Relaxed structures from a DFT study of interstitial H at the 1/2⟨111⟩ edge dislocation in Nb (Im-3m)

They can include metastable forms and reference structures, such as a clean host or a free molecule. Learned potentials proposed many of the starting structures, and made any amorphous part.

The defect in the perfect supercell (HNb216), relaxed in PBEsol with the first 28 atoms held:
217
Lattice="22.6749 0 0 11.3375 20.8283 4.0084 0 0 8.0168" pbc="T T T"
Nb 14.172 0 0
Nb 13.227 2.314 1.336
Nb 12.282 0 2.672
Nb 15.117 0 2.672
Nb 12.282 13.886 2.672
Nb 15.117 13.886 2.672
Nb 14.172 2.314 4.008
Nb 14.172 11.571 4.008
Nb 17.006 16.2 4.008
Nb 31.178 16.2 4.008
Nb 13.227 0 5.345
Nb 13.227 13.886 5.345
Nb 16.061 13.886 5.345
Nb 21.73 18.514 5.345
Nb 24.565 18.514 5.345
Nb 27.399 18.514 5.345
Nb 9.448 16.2 6.681
Nb 17.951 16.2 6.681
Nb 11.338 13.886 8.017
Nb 14.172 13.886 8.017
Nb 22.675 18.514 8.017
Nb 25.509 18.514 8.017
Nb 28.344 18.514 8.017
Nb 13.227 11.571 9.353
Nb 10.393 16.2 9.353
Nb 18.896 16.2 9.353
Nb 23.62 18.514 10.689
Nb 26.454 18.514 10.689
Nb 11.338 -0.001 0
Nb 17.006 -0.001 0
Nb 19.839 -0.002 -0.001
Nb 1.89 2.292 1.344
Nb 4.728 2.298 1.339
Nb 7.562 2.308 1.337
Nb 10.394 2.313 1.335
Nb 16.061 2.314 1.336
Nb 18.894 2.313 1.338
Nb 21.725 2.314 1.336
Nb 4.743 6.947 1.338
Nb 13.227 6.941 1.335
Nb 16.06 6.941 1.338
Nb 18.894 6.942 1.343
Nb 21.724 6.946 1.351
Nb 24.554 6.97 1.411
Nb 0.944 -0.001 2.671
Nb 9.449 -0.002 2.673
Nb 17.95 -0.001 2.672
Nb 20.784 -0.001 2.672
Nb 3.786 4.621 2.674
Nb 6.618 4.624 2.666
Nb 9.451 4.625 2.669
Nb 12.284 4.627 2.671
Nb 15.115 4.627 2.672
Nb 17.947 4.626 2.673
Nb 20.782 4.626 2.678
Nb 23.619 4.627 2.684
Nb 6.627 9.26 2.667
Nb 9.456 9.26 2.669
Nb 12.284 9.256 2.671
Nb 15.114 9.257 2.673
Nb 17.943 9.261 2.673
Nb 20.775 9.262 2.675
Nb 23.612 9.274 2.693
Nb 26.459 9.263 2.674
Nb 9.449 13.887 2.673
Nb 26.455 13.889 2.674
Nb 29.289 13.888 2.675
Nb 2.833 2.312 4.008
Nb 5.67 2.314 4.01
Nb 8.506 2.313 4.009
Nb 11.339 2.313 4.008
Nb 17.005 2.313 4.008
Nb 19.838 2.314 4.009
Nb 22.673 2.316 4.007
Nb 5.689 6.948 3.994
Nb 8.512 6.942 4
Nb 11.341 6.941 4.006
Nb 14.171 6.941 4.009
Nb 17.002 6.942 4.009
Nb 19.825 6.944 4.012
Nb 22.652 6.953 4.013
Nb 25.517 6.952 4.026
Nb 8.508 11.575 4.009
Nb 11.34 11.573 4.008
Nb 17.003 11.575 4.008
Nb 19.836 11.577 4.006
Nb 22.673 11.575 4.006
Nb 25.51 11.573 4.014
Nb 28.347 11.573 4.011
Nb 11.337 16.199 4.009
Nb 14.171 16.198 4.008
Nb 19.841 16.201 4.009
Nb 22.675 16.201 4.008
Nb 25.509 16.201 4.008
Nb 28.343 16.201 4.009
Nb 14.17 20.816 4.009
Nb 17.009 20.82 4.011
Nb 19.843 20.826 4.008
Nb 7.559 -0.001 5.346
Nb 10.394 -0.001 5.345
Nb 16.061 -0.001 5.344
Nb 18.895 -0.002 5.344
Nb 21.729 -0.001 5.344
Nb 4.732 4.627 5.334
Nb 7.562 4.626 5.339
Nb 10.394 4.626 5.343
Nb 13.228 4.627 5.345
Nb 16.06 4.627 5.346
Nb 18.892 4.624 5.346
Nb 24.561 4.62 5.338
Nb 7.574 9.264 5.34
Nb 10.397 9.26 5.342
Nb 13.228 9.256 5.345
Nb 16.058 9.258 5.347
Nb 18.886 9.263 5.346
Nb 21.712 9.265 5.346
Nb 27.42 9.276 5.333
Nb 7.558 13.889 5.346
Nb 10.394 13.887 5.345
Nb 18.895 13.888 5.344
Nb 21.73 13.888 5.343
Nb 24.565 13.888 5.344
Nb 27.398 13.888 5.347
Nb 10.391 18.513 5.345
Nb 13.226 18.51 5.344
Nb 16.063 18.509 5.346
Nb 18.897 18.513 5.346
Nb 30.233 18.514 5.345
Nb 21.723 4.628 5.351
Nb 24.558 9.268 5.352
Nb 3.841 6.972 6.642
Nb 3.784 2.29 6.679
Nb 6.615 2.311 6.68
Nb 9.449 2.312 6.679
Nb 12.283 2.313 6.68
Nb 15.116 2.313 6.681
Nb 17.949 2.312 6.681
Nb 20.782 2.312 6.682
Nb 23.618 2.31 6.683
Nb 6.639 6.949 6.668
Nb 9.45 6.943 6.677
Nb 12.283 6.941 6.681
Nb 15.115 6.941 6.683
Nb 17.947 6.942 6.684
Nb 20.759 6.946 6.682
Nb 23.559 6.964 6.652
Nb 6.618 11.577 6.683
Nb 9.453 11.576 6.68
Nb 12.284 11.573 6.68
Nb 15.115 11.572 6.681
Nb 17.947 11.575 6.682
Nb 20.78 11.576 6.68
Nb 23.618 11.573 6.681
Nb 26.454 11.578 6.687
Nb 12.282 16.2 6.681
Nb 15.117 16.199 6.681
Nb 20.786 16.2 6.68
Nb 23.62 16.2 6.681
Nb 26.454 16.201 6.681
Nb 29.288 16.201 6.681
Nb 15.118 20.821 6.684
Nb 17.954 20.824 6.684
H 25.044 6.366 7.688
Nb 2.851 4.555 8.028
Nb 5.673 4.619 8.014
Nb 8.501 4.623 8.015
Nb 11.338 4.627 8.015
Nb 14.171 4.627 8.017
Nb 17.004 4.627 8.019
Nb 19.838 4.623 8.024
Nb 22.662 4.619 8.026
Nb 5.678 9.263 8.012
Nb 8.51 9.262 8.015
Nb 11.34 9.257 8.015
Nb 14.171 9.256 8.017
Nb 17.003 9.257 8.02
Nb 19.833 9.261 8.021
Nb 22.667 9.262 8.021
Nb 25.514 9.276 8.022
Nb 8.504 13.887 8.018
Nb 17.006 13.887 8.017
Nb 19.841 13.886 8.016
Nb 22.677 13.886 8.016
Nb 25.51 13.889 8.018
Nb 28.344 13.89 8.02
Nb 11.336 18.513 8.017
Nb 14.171 18.512 8.017
Nb 17.008 18.512 8.018
Nb 19.842 18.513 8.018
Nb 31.178 18.513 8.017
Nb 10.395 6.941 9.35
Nb 21.729 11.572 9.349
Nb 7.564 6.942 9.35
Nb 7.562 11.575 9.353
Nb 10.395 11.574 9.352
Nb 16.059 11.572 9.354
Nb 18.892 11.574 9.353
Nb 24.568 11.575 9.352
Nb 27.401 11.577 9.355
Nb 13.227 16.199 9.352
Nb 16.061 16.2 9.353
Nb 21.731 16.199 9.353
Nb 24.564 16.201 9.353
Nb 27.399 16.201 9.354
Nb 30.233 16.201 9.354
Nb 13.222 20.825 9.353
Nb 16.06 20.825 9.356
Nb 17.951 13.888 10.688
Nb 20.786 13.887 10.687
Nb 23.621 13.886 10.687
Nb 12.28 18.511 10.688
Nb 15.115 18.51 10.69
Nb 17.952 18.513 10.69
Nb 20.786 18.514 10.69
Nb 29.289 18.513 10.689
Nb 32.122 18.513 10.688
Nb 11.333 20.824 12.024
